Relaxed point defects in Cd2Cu3In3Si4S16 (P-4)

Each is one defect in a periodic cell, named by the atoms that it adds and removes. Nearby atoms may have rearranged, and its site needn't be the most stable one. Unless it was free, the lattice is the bulk crystal's, which may come from another functional.

One interstitial In atom (Cd8Cu12In13S64Si16, charge +3), relaxed in r2SCAN:
113
Lattice="11.3466 0 0 0 11.3466 0 0 0 19.5615" pbc="T T T"
Cd 5.668 11.339 -0.002
S 1.303 1.511 1.525
S 6.979 1.523 1.541
S 4.369 4.153 1.541
S 10.046 4.164 1.525
S 1.298 7.173 1.515
S 10.049 9.849 1.516
S 6.977 7.198 1.566
S 4.369 9.823 1.566
Si 0.001 2.838 2.519
Si 0 8.51 2.502
Si 5.674 2.838 2.56
Si 5.673 8.511 2.593
S 9.946 7.337 3.64
S 1.402 9.683 3.639
S 4.303 1.615 3.675
S 9.954 1.654 3.661
S 1.395 4.021 3.661
S 7.045 4.06 3.675
S 4.296 7.295 3.712
S 7.051 9.725 3.712
In 0.115 5.793 4.752
In 11.235 11.228 4.75
In 5.674 0.006 4.95
Cu 8.456 2.801 4.955
Cu 2.891 2.873 4.956
In 5.673 5.668 4.95
Cu 2.81 8.477 4.999
Cu 8.536 8.543 4.998
S 1.607 1.32 6.154
S 9.741 4.353 6.153
S 7.285 1.395 6.321
S 4.064 4.278 6.321
S 1.579 7.036 6.337
S 7.358 6.996 6.274
S 3.99 10.025 6.274
S 9.77 9.985 6.335
Si 2.855 5.674 7.342
Si 8.493 11.344 7.34
In 0.001 2.837 7.402
Si 8.51 5.694 7.47
Si 2.838 11.325 7.471
S 4.2 1.262 8.465
S 7.148 4.41 8.465
S 4.159 6.832 8.528
S 9.91 6.896 8.495
S 1.437 10.123 8.496
S 7.189 10.186 8.527
S 9.837 1.23 8.656
S 1.513 4.441 8.657
Cu 5.639 0.015 9.783
Cu 5.709 5.656 9.782
Cu 11.304 5.728 9.872
In 2.829 8.508 9.861
In 8.518 8.51 9.86
Cu 0.04 11.293 9.871
In 2.958 2.722 10.062
In 8.389 2.947 10.059
S 1.223 7.134 11.145
S 6.885 7.128 11.092
S 4.461 9.891 11.092
S 10.123 9.885 11.144
S 1.19 1.438 11.165
S 6.838 1.428 11.162
S 4.51 4.243 11.162
S 10.159 4.229 11.159
Si -0.001 8.509 12.247
Si 5.674 8.51 12.205
Si 0.001 2.835 12.289
Si 5.674 2.836 12.296
S 4.277 1.619 13.314
S 9.959 1.611 13.309
S 1.387 4.062 13.307
S 7.073 4.054 13.313
S 4.295 7.286 13.258
S 9.962 7.283 13.284
S 1.383 9.735 13.285
S 7.052 9.733 13.258
Cu 2.828 2.842 14.635
Cu 8.52 2.833 14.637
In 0 5.69 14.633
In 5.674 5.697 14.616
Cu 2.846 8.506 14.579
Cu 8.502 8.515 14.579
In 0.001 11.329 14.634
In 5.674 11.323 14.617
S 1.607 1.365 15.916
S 7.271 1.371 15.902
S 4.077 4.303 15.901
S 9.74 4.31 15.917
S 1.629 7.055 15.899
S 7.287 7.064 15.896
S 4.061 9.957 15.896
S 9.718 9.966 15.9
Si 8.499 -0.001 16.981
Si 2.849 5.676 16.98
Si 8.504 5.688 16.983
Si 2.843 11.334 16.983
S 4.156 1.293 18.029
S 9.812 1.318 18.015
S 1.537 4.357 18.015
S 7.191 4.382 18.03
S 4.16 6.979 18.032
S 9.812 7.001 18.031
S 1.536 10.021 18.03
S 7.187 10.043 18.034
Cd 0.005 0.009 19.495
Cd 2.853 2.834 19.538
Cd 8.495 2.841 19.538
Cd 11.343 5.666 19.495
Cd 5.678 5.683 19.56
Cd 2.862 8.508 19.555
Cd 8.485 8.514 19.557

One interstitial In atom (Cd8Cu12In13S64Si16, charge +1), relaxed in r2SCAN:
113
Lattice="11.3466 0 0 0 11.3466 0 0 0 19.5615" pbc="T T T"
Cd 2.787 8.511 0.005
Cd 2.744 2.87 0.125
Cd 5.716 11.26 0.136
Cd 8.607 2.766 0.152
Cd 5.601 5.761 0.154
S 1.26 1.478 1.581
S 6.976 1.513 1.601
S 4.357 4.132 1.594
S 10.106 4.173 1.581
S 1.299 7.183 1.568
S 7.001 7.255 1.58
S 4.327 9.775 1.583
S 10.035 9.823 1.568
Si 11.341 8.504 2.618
Si 0.012 2.829 2.655
Si 5.67 2.83 2.663
Si 5.669 8.516 2.657
S 4.301 1.599 3.725
S 9.967 1.624 3.727
S 1.392 4.034 3.739
S 7.04 4.067 3.714
S 4.312 7.266 3.723
S 9.979 7.281 3.712
S 1.357 9.726 3.711
S 7.024 9.757 3.73
Cu 2.849 2.815 5.043
Cu 8.499 2.841 5.02
In 0.003 5.662 5.026
Cu 2.827 8.495 4.997
Cu 8.504 8.506 4.995
In 11.335 11.338 5.03
In 5.662 -0.001 5.074
In 5.674 5.667 5.06
S 1.605 1.369 6.336
S 7.282 1.395 6.346
S 9.726 4.289 6.328
S 1.624 7.042 6.323
S 7.298 7.058 6.331
S 4.034 9.948 6.333
S 9.708 9.965 6.321
S 4.065 4.274 6.352
Si 8.505 0.005 7.403
Si 2.832 5.659 7.403
Si 8.517 5.675 7.402
Si 2.818 11.332 7.406
S 4.197 1.204 8.488
S 9.882 1.219 8.488
S 1.451 4.445 8.486
S 7.136 4.46 8.488
S 4.205 6.879 8.489
S 9.897 6.896 8.476
S 1.437 10.114 8.482
S 7.126 10.134 8.483
In 2.819 2.822 9.783
In 8.506 2.838 9.782
Cu 5.659 5.656 9.786
Cu 11.344 5.67 9.781
In 2.816 8.497 9.769
In 8.51 8.509 9.761
Cu 5.663 11.342 9.784
Cu 11.325 11.326 9.784
S 1.202 1.436 11.095
S 6.887 1.454 11.1
S 4.439 4.202 11.103
S 10.122 4.224 11.094
S 1.215 7.116 11.102
S 6.891 7.128 11.078
S 4.436 9.88 11.082
S 10.106 9.883 11.106
Si 11.337 2.832 12.148
Si 5.666 8.505 12.137
Si 5.667 2.829 12.166
Si 11.335 8.5 12.157
S 9.938 1.648 13.245
S 4.3 7.284 13.239
S 7.032 9.715 13.249
S 4.28 1.612 13.259
S 1.387 4.012 13.251
S 7.055 4.049 13.255
S 9.961 7.295 13.266
S 1.364 9.709 13.253
In 0.022 5.656 14.497
In 5.746 5.732 14.514
Cu 2.832 8.484 14.538
In 5.587 11.276 14.52
In 11.301 11.344 14.484
Cu 2.796 2.753 14.579
Cu 8.534 2.908 14.58
Cu 8.488 8.511 14.558
S 7.28 1.346 15.794
S 4.053 4.315 15.79
S 1.651 6.986 15.832
S 9.68 10.021 15.834
S 1.572 1.281 15.885
S 9.752 4.369 15.899
S 7.3 7.094 15.925
S 4.022 9.902 15.902
Si 8.498 0.006 16.984
Si 2.835 5.655 16.981
Si 8.705 5.88 16.979
Si 2.636 11.13 16.964
In 5.697 2.865 17.694
S 10.06 7.226 17.919
S 1.297 9.801 17.942
S 9.799 1.315 18.034
S 1.538 4.348 18.036
S 4.147 6.944 18.042
S 7.19 10.063 18.046
S 3.768 0.918 18.346
S 7.631 4.798 18.44
Cd 11.325 5.723 19.541
Cd 8.56 8.49 19.554
Cd 0.008 11.294 19.551

One interstitial In atom (Cd8Cu12In13S64Si16, charge +2, atomic moments summing to 0.7 μB), relaxed in r2SCAN:
113
Lattice="11.3466 0 0 0 11.3466 0 0 0 19.5615" pbc="T T T"
S 1.303 1.517 1.545
S 6.981 1.524 1.531
S 4.365 4.151 1.531
S 10.046 4.157 1.545
S 1.295 7.173 1.517
S 6.98 7.197 1.546
S 4.367 9.824 1.545
S 10.052 9.848 1.517
Si 0 8.511 2.521
Si 0.001 2.837 2.56
Si 5.674 2.838 2.555
Si 5.674 8.511 2.575
S 4.306 1.627 3.674
S 9.98 1.64 3.709
S 1.367 4.035 3.708
S 7.041 4.048 3.674
S 4.305 7.285 3.68
S 9.957 7.34 3.655
S 1.391 9.681 3.654
S 7.043 9.736 3.68
In 0.079 5.795 4.846
In 11.269 11.226 4.846
In 5.666 0.001 4.954
Cu 8.46 2.792 4.975
Cu 2.887 2.882 4.975
In 5.681 5.673 4.954
Cu 2.849 8.491 4.99
Cu 8.498 8.529 4.989
S 1.709 1.229 6.121
S 9.639 4.446 6.12
S 7.275 1.375 6.33
S 4.073 4.299 6.33
S 1.623 7.057 6.34
S 7.263 7.08 6.306
S 4.085 9.94 6.306
S 9.724 9.964 6.339
Si 2.917 5.729 7.385
Si 8.467 5.742 7.423
Si 2.881 11.277 7.423
Si 8.429 11.291 7.385
In 0.001 2.838 7.454
S 4.208 1.225 8.466
S 7.139 4.448 8.465
S 4.257 6.945 8.487
S 9.885 6.905 8.487
S 1.463 10.116 8.488
S 7.09 10.074 8.488
S 9.722 1.096 8.706
S 1.626 4.577 8.707
Cu 5.706 5.7 9.786
Cu 5.642 11.32 9.786
Cu 11.295 5.73 9.852
In 2.842 8.504 9.858
In 8.506 8.515 9.857
Cu 0.052 11.29 9.852
In 2.964 2.774 9.972
In 8.384 2.9 9.97
S 6.825 1.427 11.146
S 1.206 1.469 11.108
S 4.523 4.246 11.146
S 10.141 4.203 11.108
S 1.218 7.138 11.144
S 6.898 7.131 11.133
S 4.449 9.89 11.133
S 10.129 9.881 11.145
Si 0.001 2.837 12.241
Si 0 8.509 12.243
Si 5.674 8.511 12.222
Si 5.674 2.837 12.273
S 4.277 1.62 13.304
S 9.965 1.608 13.277
S 1.383 4.065 13.276
S 7.072 4.052 13.305
S 4.295 7.284 13.276
S 9.968 7.279 13.29
S 1.378 9.74 13.29
S 7.053 9.737 13.276
Cu 2.82 2.844 14.605
Cu 8.528 2.829 14.606
In 0.004 5.676 14.618
In 5.675 5.683 14.61
Cu 2.841 8.51 14.582
Cu 8.507 8.511 14.582
In 5.672 11.337 14.611
In 11.345 11.344 14.619
S 1.611 1.371 15.908
S 7.286 1.373 15.895
S 4.062 4.3 15.894
S 9.737 4.303 15.908
S 1.626 7.047 15.895
S 7.292 7.052 15.895
S 4.056 9.968 15.896
S 9.722 9.973 15.896
Si 8.505 0.001 16.984
Si 2.843 5.672 16.983
Si 8.508 5.679 16.985
Si 2.839 11.341 16.985
S 4.15 1.298 18.035
S 9.817 1.315 18.025
S 1.531 4.359 18.025
S 7.197 4.376 18.036
S 4.153 6.977 18.035
S 9.816 6.988 18.035
S 1.532 10.032 18.036
S 7.195 10.044 18.036
Cd 0.009 0.015 19.522
Cd 2.84 2.832 19.55
Cd 11.339 5.659 19.522
Cd 8.508 2.842 19.551
Cd 5.676 5.68 19.558
Cd 2.848 8.504 19.559
Cd 8.5 8.517 19.559
Cd 5.671 11.341 19.558

S in place of one Cu atom (Cd8Cu11In12S65Si16, charge +1), loosely relaxed in r2SCAN:
112
Lattice="11.3466 0 0 0 11.3466 0 0 0 19.5615" pbc="T T T"
Cd 5.739 0.032 0
S 7.151 1.602 1.379
S 1.295 1.484 1.491
S 4.426 4.153 1.499
S 7.009 7.177 1.52
S 4.425 9.808 1.491
S 10.065 9.753 1.526
S 10.147 4.166 1.593
S 1.357 7.15 1.557
Si 5.814 2.846 2.462
Si 11.273 2.672 2.555
Si 0.031 8.457 2.576
Si 5.704 8.495 2.558
S 4.498 1.491 3.377
S 9.873 1.51 3.652
S 7.092 4.069 3.657
S 10.021 7.237 3.714
S 4.331 7.297 3.669
S 1.362 9.716 3.686
S 7.074 9.69 3.684
S 1.253 3.75 3.983
In 5.73 0.031 4.915
S 2.186 2.138 4.872
In 11.144 11.156 4.935
Cu 8.509 2.827 4.984
In 5.681 5.657 4.977
Cu 8.502 8.432 4.978
Cu 2.864 8.496 4.956
In 11.295 5.812 5.303
S 3.921 10.154 6.17
S 7.27 1.387 6.306
S 4.085 4.386 6.313
S 7.283 7.022 6.309
S 9.698 4.26 6.358
S 1.688 7.147 6.375
S 9.627 9.881 6.38
S 1.129 1.322 6.571
Si 2.945 5.742 7.42
Si 8.46 5.652 7.43
Si 8.423 11.324 7.415
Si 2.778 0.029 7.461
S 4.15 1.291 8.446
S 9.793 1.185 8.513
S 7.091 4.444 8.509
S 1.515 4.538 8.473
S 9.853 6.878 8.487
S 4.266 7.001 8.516
S 1.44 10.123 8.507
S 7.038 10.117 8.484
Cu 11.323 0.015 9.787
Cu 5.621 0.053 9.777
In 2.818 2.909 9.837
In 8.488 2.861 9.833
Cu 0.007 5.696 9.779
Cu 5.677 5.716 9.813
In 8.485 8.538 9.789
In 2.857 8.535 9.871
S 1.208 1.476 11.076
S 6.857 1.48 11.094
S 10.141 4.229 11.087
S 4.455 4.26 11.122
S 1.207 7.151 11.1
S 6.9 7.164 11.122
S 4.451 9.946 11.141
S 10.115 9.9 11.093
Si 11.345 2.847 12.181
Si 5.665 2.864 12.195
Si 11.335 8.527 12.184
Si 5.69 8.556 12.197
S 1.39 4.056 13.25
S 4.294 1.638 13.266
S 9.969 1.629 13.255
S 7.067 4.067 13.257
S 4.309 7.328 13.259
S 9.964 7.303 13.255
S 1.379 9.739 13.252
S 7.076 9.767 13.264
In 0.023 5.694 14.54
In 0.022 0.025 14.561
In 5.689 0.031 14.57
Cu 2.844 2.849 14.576
Cu 8.522 2.852 14.572
In 5.692 5.7 14.55
Cu 2.843 8.531 14.572
Cu 8.526 8.536 14.568
S 1.64 1.372 15.883
S 7.31 1.389 15.887
S 4.083 4.315 15.859
S 9.759 4.327 15.854
S 1.633 7.047 15.868
S 7.308 7.069 15.866
S 4.082 9.988 15.868
S 9.761 9.988 15.862
Si 8.544 0.011 16.949
Si 2.862 5.677 16.949
Si 8.541 5.7 16.935
Si 2.856 11.34 16.969
S 4.162 1.288 18.038
S 9.903 1.299 17.972
S 1.56 4.363 18.013
S 7.241 4.398 17.996
S 4.17 6.985 18
S 9.852 6.986 18.017
S 1.556 10.01 18.013
S 7.231 10.061 18.009
Cd 8.666 2.927 19.44
Cd 2.876 2.84 19.549
Cd 0.052 5.689 19.516
Cd 5.695 5.687 19.516
Cd 8.499 8.498 19.521
Cd 11.339 11.275 19.514
Cd 2.873 8.495 19.553

S in place of one Si atom (Cd8Cu12In12S65Si15, charge +2), relaxed in r2SCAN:
112
Lattice="11.3466 0 0 0 11.3466 0 0 0 19.5615" pbc="T T T"
Cd 0.005 0.001 0.01
Cd 5.677 0.006 0.014
Cd 2.839 2.843 0.012
Cd 8.51 2.828 0.013
Cd 5.672 5.665 0.013
Cd 11.343 5.671 0.012
S 1.305 1.528 1.532
S 6.978 1.524 1.544
S 4.37 4.148 1.543
S 10.042 4.144 1.533
S 1.305 7.2 1.525
S 6.974 7.203 1.524
S 4.373 9.816 1.524
S 10.043 9.82 1.524
Si 0.001 2.836 2.589
Si 5.674 2.836 2.597
Si 0 8.51 2.579
Si 5.673 8.51 2.588
S 4.303 1.618 3.694
S 9.977 1.618 3.686
S 1.371 4.054 3.685
S 7.044 4.056 3.694
S 4.308 7.295 3.696
S 9.975 7.292 3.676
S 1.373 9.729 3.675
S 7.039 9.724 3.695
In 0.007 0.001 4.969
Cu 2.837 2.838 4.988
Cu 8.511 2.835 4.988
In 5.684 5.68 4.99
In 11.341 5.672 4.968
Cu 2.83 8.512 4.984
Cu 8.517 8.508 4.984
In 5.665 11.34 4.988
S 1.613 1.385 6.317
S 7.299 1.368 6.309
S 4.049 4.306 6.31
S 9.737 4.287 6.316
S 1.593 7.067 6.307
S 7.307 7.054 6.324
S 4.042 9.965 6.322
S 9.755 9.953 6.306
Si 2.83 0.008 7.375
Si 2.827 5.695 7.355
Si 8.519 5.663 7.376
Si 8.521 11.326 7.355
S 4.225 1.187 8.501
S 9.9 1.216 8.454
S 1.448 4.457 8.455
S 7.126 4.482 8.501
S 4.2 6.903 8.459
S 9.887 6.865 8.515
S 7.15 10.114 8.458
S 1.464 10.153 8.517
In 8.428 2.765 9.682
In 2.926 2.91 9.676
Cu 0.034 0.03 9.804
Cu 11.315 5.642 9.806
Cu 5.645 5.705 9.778
In 2.855 8.508 9.78
In 8.497 8.51 9.778
Cu 5.707 11.311 9.778
S 6.893 1.441 11.108
S 1.182 1.486 11.076
S 4.455 4.231 11.109
S 10.17 4.188 11.08
S 1.22 7.128 11.096
S 6.892 7.13 11.092
S 4.459 9.888 11.094
S 10.13 9.891 11.095
S 0.006 2.835 12.16
Si 5.675 2.836 12.176
Si 0.001 8.509 12.168
Si 5.675 8.508 12.171
S 4.292 1.619 13.248
S 7.057 4.052 13.25
S 9.953 7.292 13.236
S 1.396 9.726 13.238
S 9.983 1.648 13.256
S 1.366 4.02 13.255
S 4.297 7.296 13.254
S 7.054 9.721 13.254
Cu 8.548 2.788 14.535
Cu 2.801 2.876 14.538
In 5.677 5.687 14.559
In 11.281 5.746 14.642
Cu 2.86 8.531 14.57
Cu 8.488 8.485 14.571
In 0.065 11.271 14.642
In 5.671 11.329 14.558
S 7.32 1.363 15.828
S 4.029 4.306 15.829
S 1.632 7.049 15.85
S 1.62 1.378 15.884
S 9.729 4.292 15.884
S 7.281 7.03 15.883
S 4.067 9.986 15.882
S 9.715 9.967 15.852
Si 2.858 0.007 16.993
Si 8.526 0.006 16.977
Si 2.822 5.663 16.975
Si 8.491 5.662 16.993
S 4.163 1.321 18.022
S 9.833 1.308 18.014
S 7.186 4.35 18.021
S 1.514 4.363 18.014
S 4.147 6.954 18.006
S 9.812 6.964 18.02
S 1.536 10.052 18.02
S 7.199 10.062 18.007
Cd 2.845 8.5 19.557
Cd 8.503 8.517 19.557

S in place of one Si atom (Cd8Cu12In12S65Si15, charge +1, atomic moments summing to 0.8 μB), loosely relaxed in r2SCAN:
112
Lattice="11.3466 0 0 0 11.3466 0 0 0 19.5615" pbc="T T T"
Cd 0 0.004 0.003
Cd 2.834 2.845 0.009
Cd 8.512 2.827 0.009
Cd 0.002 5.669 0.004
S 1.302 1.528 1.535
S 6.967 1.521 1.529
S 10.043 4.146 1.534
S 4.379 4.151 1.529
S 1.307 7.207 1.517
S 6.975 7.196 1.529
S 4.37 9.821 1.53
S 10.04 9.812 1.516
Si -0.001 2.837 2.589
Si 5.673 2.837 2.587
Si 0 8.51 2.573
Si 5.673 8.509 2.583
S 4.303 1.622 3.689
S 9.976 1.616 3.683
S 1.373 4.055 3.682
S 7.044 4.05 3.688
S 4.311 7.294 3.695
S 9.985 7.291 3.682
S 1.364 9.726 3.681
S 7.036 9.724 3.695
In 0.003 0.002 4.981
Cu 2.838 2.841 4.988
Cu 8.51 2.832 4.987
In 0.001 5.669 4.98
In 5.684 5.674 4.99
Cu 2.832 8.512 4.984
Cu 8.515 8.507 4.984
In 5.665 11.344 4.989
S 1.612 1.387 6.31
S 7.294 1.37 6.308
S 4.056 4.303 6.308
S 9.739 4.285 6.308
S 7.308 7.044 6.318
S 1.608 7.058 6.308
S 4.043 9.973 6.316
S 9.741 9.96 6.307
Si 2.829 0.013 7.381
Si 2.837 5.685 7.371
Si 8.521 5.657 7.382
Si 8.513 11.333 7.37
S 4.209 1.208 8.496
S 9.892 1.217 8.463
S 1.458 4.453 8.463
S 7.144 4.463 8.501
S 4.211 6.896 8.469
S 9.885 6.866 8.505
S 7.141 10.12 8.468
S 1.467 10.152 8.508
In 8.467 2.782 9.749
In 2.887 2.89 9.743
Cu 0.032 0.034 9.805
Cu 11.323 5.642 9.804
Cu 5.678 5.698 9.78
In 2.853 8.513 9.784
In 8.501 8.505 9.784
Cu 5.676 11.319 9.776
S 6.872 1.442 11.092
S 1.173 1.5 11.097
S 4.478 4.229 11.092
S 10.187 4.175 11.098
S 1.219 7.142 11.079
S 6.898 7.135 11.107
S 4.455 9.885 11.106
S 10.134 9.879 11.078
S 0.011 2.84 12.226
Si 5.676 2.836 12.183
Si 0.002 8.51 12.176
Si 5.676 8.51 12.188
S 9.733 1.396 13.186
S 1.605 4.268 13.175
S 4.287 1.646 13.271
S 7.063 4.025 13.272
S 4.297 7.293 13.267
S 9.981 7.283 13.256
S 1.366 9.735 13.259
S 7.054 9.728 13.268
Cu 8.557 2.687 14.542
Cu 2.789 2.984 14.535
In 0.045 5.689 14.569
In 5.687 5.674 14.561
Cu 2.835 8.522 14.571
Cu 8.514 8.497 14.57
In 5.662 11.344 14.562
In 11.296 11.329 14.571
S 1.602 1.393 15.809
S 9.746 4.279 15.812
S 7.258 1.359 15.913
S 4.087 4.313 15.907
S 7.303 7.025 15.87
S 1.635 7.056 15.894
S 4.045 9.992 15.871
S 9.713 9.958 15.901
Si 2.818 0.027 16.942
Si 8.528 5.644 16.945
Si 2.847 5.682 16.992
Si 8.498 11.333 16.994
S 4.125 1.32 18.007
S 9.815 1.296 18.026
S 1.53 4.373 18.025
S 7.221 4.35 18.007
S 9.833 6.948 18
S 4.159 6.982 18.037
S 7.187 10.034 18.042
S 1.516 10.069 18.001
Cd 5.695 5.66 19.549
Cd 2.83 8.533 19.542
Cd 8.517 8.483 19.543
Cd 5.651 0.011 19.55

S in place of one In atom (Cd8Cu12In11S65Si16, charge +1), loosely relaxed in r2SCAN:
112
Lattice="11.3466 0 0 0 11.3466 0 0 0 19.5615" pbc="T T T"
Cd 8.511 2.845 -0.001
Cd 5.665 5.688 -0.001
Cd 11.341 5.691 0.009
Cd 8.514 8.521 0.005
S 1.296 1.534 1.526
S 6.975 1.536 1.535
S 4.368 4.157 1.531
S 10.046 4.15 1.538
S 1.306 7.222 1.539
S 6.97 7.213 1.536
S 4.376 9.834 1.535
S 10.054 9.839 1.535
Si 0.009 2.848 2.591
Si 5.674 2.852 2.583
Si 0.006 8.532 2.594
Si 5.681 8.532 2.591
S 4.307 1.632 3.686
S 9.997 1.628 3.705
S 1.385 4.066 3.682
S 7.039 4.063 3.695
S 4.326 7.326 3.72
S 9.987 7.307 3.685
S 7.055 9.743 3.695
S 1.374 9.755 3.712
In 0.031 0.042 5.031
In 5.706 0.039 4.97
Cu 2.868 2.873 4.991
Cu 8.526 2.857 4.987
In 0.027 5.698 4.98
In 5.679 5.68 5.009
Cu 8.529 8.524 4.99
Cu 2.876 8.571 5.014
S 7.313 1.389 6.317
S 4.051 4.334 6.32
S 9.767 4.302 6.294
S 1.625 7.114 6.284
S 7.318 7.053 6.31
S 9.758 9.975 6.311
S 1.65 1.454 6.357
S 4.085 10.057 6.374
Si 2.823 0.056 7.422
Si 2.781 5.692 7.378
Si 8.542 5.667 7.363
Si 8.526 11.341 7.38
S 7.174 4.433 8.45
S 1.403 4.495 8.399
S 7.148 10.094 8.443
S 9.893 1.212 8.472
S 4.383 1.252 8.511
S 4.178 6.908 8.472
S 9.895 6.898 8.469
S 1.474 10.209 8.535
S 3.261 2.639 9.717
Cu 0.034 5.652 9.696
Cu 5.69 5.711 9.679
In 8.556 2.838 9.788
In 2.805 8.509 9.79
In 8.497 8.476 9.791
Cu 5.734 11.288 9.801
Cu 11.293 0.053 9.891
S 4.554 3.921 10.703
S 6.999 1.363 11.122
S 10.164 4.2 11.08
S 1.182 7.14 11.079
S 6.861 7.1 11.089
S 4.439 9.874 11.095
S 10.074 9.875 11.113
S 1.155 1.304 11.276
Si 5.709 2.682 12.16
Si 0.002 2.791 12.185
Si 5.638 8.478 12.178
Si 11.314 8.5 12.185
S 4.268 1.591 13.24
S 1.383 4.048 13.235
S 6.956 4.078 13.155
S 4.242 7.249 13.227
S 9.909 1.68 13.319
S 9.941 7.269 13.25
S 1.34 9.698 13.28
S 7.022 9.682 13.259
In 11.317 0.021 14.543
In 11.341 5.647 14.54
Cu 2.822 2.843 14.567
Cu 8.389 2.88 14.562
In 5.624 5.677 14.591
Cu 2.798 8.468 14.573
Cu 8.502 8.492 14.574
In 5.641 11.299 14.571
S 9.682 4.314 15.844
S 7.247 1.349 15.856
S 1.611 1.358 15.859
S 4.043 4.288 15.892
S 1.58 7.015 15.887
S 7.26 7.036 15.869
S 4.023 9.949 15.871
S 9.715 9.98 15.861
Si 2.814 5.662 16.981
Si 8.485 5.675 16.972
Si 2.818 11.337 16.967
Si 8.5 11.345 16.959
S 4.134 1.294 18.015
S 9.802 1.315 18.004
S 1.506 4.365 18.04
S 7.185 4.371 18.032
S 4.127 6.971 18.023
S 9.801 6.973 18.023
S 1.51 10.04 18.026
S 7.196 10.052 18.028
Cd 11.336 0.02 19.541
Cd 5.671 0.015 19.557
Cd 2.839 2.836 19.556
Cd 2.84 8.524 19.558

Cu in place of one S atom (Cd8Cu13In12S63Si16, charge +1), relaxed in r2SCAN:
112
Lattice="11.3466 0 0 0 11.3466 0 0 0 19.5615" pbc="T T T"
Cd 2.851 8.501 0.025
Cd 8.491 8.491 0.029
Cd 0 11.317 0.001
Cd 5.667 11.312 0.075
S 1.302 1.528 1.523
S 4.359 4.155 1.544
S 10.042 4.159 1.521
S 1.312 7.175 1.548
S 6.967 1.558 1.572
S 6.998 7.13 1.561
S 4.392 9.745 1.611
S 10.057 9.793 1.555
Si 11.341 2.841 2.557
Si 5.681 2.889 2.611
Si 5.693 8.404 2.648
Si 0.012 8.479 2.603
S 1.374 4.085 3.646
S 9.966 1.641 3.67
S 9.993 7.274 3.728
S 1.376 9.708 3.706
S 7.07 9.68 3.683
S 4.354 1.656 3.776
S 6.973 4.106 3.789
S 4.331 7.212 3.79
Cu 2.624 2.579 4.782
In 11.283 11.306 4.938
Cu 8.508 2.876 4.963
In 11.344 5.653 5.026
Cu 2.866 8.505 4.987
Cu 8.476 8.459 5.028
In 5.742 11.3 4.979
In 5.444 5.468 5.289
S 1.496 1.417 6.304
S 7.329 1.369 6.272
S 9.747 4.266 6.335
S 1.742 6.937 6.272
S 7.244 6.979 6.3
S 9.725 9.936 6.316
S 4.039 10.038 6.293
Cu 4.097 3.62 6.785
Si 2.837 0.102 7.32
Si 2.941 5.573 7.39
Si 8.502 5.66 7.37
Si 8.523 11.341 7.381
S 4.216 1.528 8.267
S 9.878 6.888 8.448
S 9.896 1.223 8.453
S 1.493 4.45 8.5
S 7.138 4.416 8.462
S 4.271 6.854 8.454
S 7.115 10.163 8.456
S 1.548 10.25 8.504
Cu 5.638 0.131 9.681
In 2.868 8.508 9.734
Cu 11.336 0.03 9.777
In 8.526 2.812 9.789
Cu 5.712 5.648 9.776
Cu 11.328 5.69 9.772
In 8.508 8.531 9.753
In 2.807 2.882 9.939
S 4.476 9.926 10.999
S 1.228 1.425 11.139
S 6.869 1.476 11.072
S 10.164 4.192 11.061
S 4.475 4.255 11.137
S 1.238 7.159 11.052
S 6.904 7.158 11.071
S 10.135 9.897 11.058
Si 5.692 8.564 12.132
Si 0.005 2.828 12.203
Si 5.694 2.857 12.202
Si 0.008 8.527 12.153
S 9.978 7.308 13.233
S 4.302 7.358 13.217
S 1.377 9.741 13.245
S 7.067 9.764 13.231
S 4.313 1.632 13.264
S 9.965 1.614 13.263
S 1.379 4.06 13.263
S 7.075 4.075 13.264
In 5.671 5.721 14.533
In 0.005 -0.001 14.588
In 5.688 0.007 14.578
Cu 2.844 2.841 14.576
Cu 8.519 2.843 14.58
In 0.001 5.698 14.566
Cu 2.84 8.534 14.563
Cu 8.512 8.526 14.554
S 4.069 4.334 15.849
S 1.635 1.366 15.89
S 7.298 1.375 15.889
S 9.741 4.319 15.877
S 1.625 7.059 15.869
S 7.295 7.059 15.863
S 4.073 9.98 15.878
S 9.725 9.981 15.885
Si 2.85 5.69 16.96
Si 8.509 5.684 16.963
Si 2.852 11.338 16.985
Si 8.506 11.345 16.99
S 9.825 1.294 18.046
S 1.545 4.38 18.018
S 7.199 4.375 18.015
S 4.155 6.988 18.029
S 9.809 6.99 18.03
S 1.546 10.03 18.043
S 4.168 1.272 18.065
S 7.201 10.052 18.067
Cd 2.85 2.838 19.543
Cd 8.501 2.839 19.547
Cd 0.006 5.684 19.535
Cd 5.67 5.67 19.55
